Relaxed crystal structures

Mn2Cu4InSn (P4/mmm), relaxed in r2SCAN:
{"group": "P4/mmm", "cell": {"a": 4.354, "c": 6.235}, "sites": [["Cu", "4i", 0, 0.5, 0.2496], ["In", "1a", 0, 0, 0], ["Sn", "1d", 0.5, 0.5, 0.5], ["Mn", "1b", 0, 0, 0.5], ["Mn", "1c", 0.5, 0.5, 0]]}

Pd4HgZn2Sn (P4/mmm), relaxed in r2SCAN:
{"group": "P4/mmm", "cell": {"a": 4.194, "c": 7.221}, "sites": [["Pd", "4i", 0, 0.5, 0.2589], ["Hg", "1a", 0, 0, 0], ["Sn", "1d", 0.5, 0.5, 0.5], ["Zn", "1b", 0, 0, 0.5], ["Zn", "1c", 0.5, 0.5, 0]]}

Pd4CuHg2Sn (P4/mmm), relaxed in r2SCAN:
{"group": "P4/mmm", "cell": {"a": 4.181, "c": 7.533}, "sites": [["Pd", "4i", 0, 0.5, 0.2708], ["Hg", "1a", 0, 0, 0], ["Sn", "1d", 0.5, 0.5, 0.5], ["Cu", "1b", 0, 0, 0.5], ["Hg", "1c", 0.5, 0.5, 0]]}

PdCu4Zn2Sn (R3m), relaxed in r2SCAN:
{"group": "R3m", "cell": {"a": 4.221, "c": 21.379}, "sites": [["Sn", "3a", 0, 0, 0], ["Cu", "3a", 0, 0, 0.1332], ["Cu", "3a", 0, 0, 0.25], ["Pd", "3a", 0, 0, 0.3849], ["Zn", "3a", 0, 0, 0.5061], ["Cu", "3a", 0, 0, 0.6196], ["Zn", "3a", 0, 0, 0.7624], ["Cu", "3a", 0, 0, 0.8772]]}

Pd4CuHg2Sn (Cmmm), relaxed in r2SCAN:
{"group": "Cmmm", "cell": {"a": 8.237, "b": 7.603, "c": 4.233}, "sites": [["Sn", "2a", 0, 0, 0], ["Cu", "2b", 0.5, 0, 0], ["Hg", "4h", 0.2892, 0, 0.5], ["Pd", "4e", 0.25, 0.25, 0], ["Pd", "4j", 0, 0.2177, 0.5]]}

Rh2CuZn4Sn (R3m), relaxed in r2SCAN:
{"group": "R3m", "cell": {"a": 4.273, "c": 21.617}, "sites": [["Sn", "3a", 0, 0, 0], ["Cu", "3a", 0, 0, 0.1237], ["Zn", "3a", 0, 0, 0.2433], ["Rh", "3a", 0, 0, 0.3741], ["Zn", "3a", 0, 0, 0.4946], ["Rh", "3a", 0, 0, 0.6176], ["Zn", "3a", 0, 0, 0.7518], ["Zn", "3a", 0, 0, 0.8714]]}

Pd4AuHg2Sn (P4/mmm), relaxed in r2SCAN:
{"group": "P4/mmm", "cell": {"a": 4.24, "c": 7.639}, "sites": [["Pd", "4i", 0, 0.5, 0.257], ["Hg", "1a", 0, 0, 0], ["Sn", "1d", 0.5, 0.5, 0.5], ["Au", "1b", 0, 0, 0.5], ["Hg", "1c", 0.5, 0.5, 0]]}

Pd4HgZn2Sn (P4/mmm), relaxed in r2SCAN:
{"group": "P4/mmm", "cell": {"a": 4.412, "c": 13.045}, "sites": [["Hg", "1a", 0, 0, 0], ["Hg", "1c", 0.5, 0.5, 0], ["Pd", "4i", 0, 0.5, 0.1469], ["Sn", "2g", 0, 0, 0.2641], ["Zn", "2h", 0.5, 0.5, 0.2641], ["Pd", "4i", 0, 0.5, 0.3868], ["Zn", "1b", 0, 0, 0.5], ["Zn", "1d", 0.5, 0.5, 0.5]]}
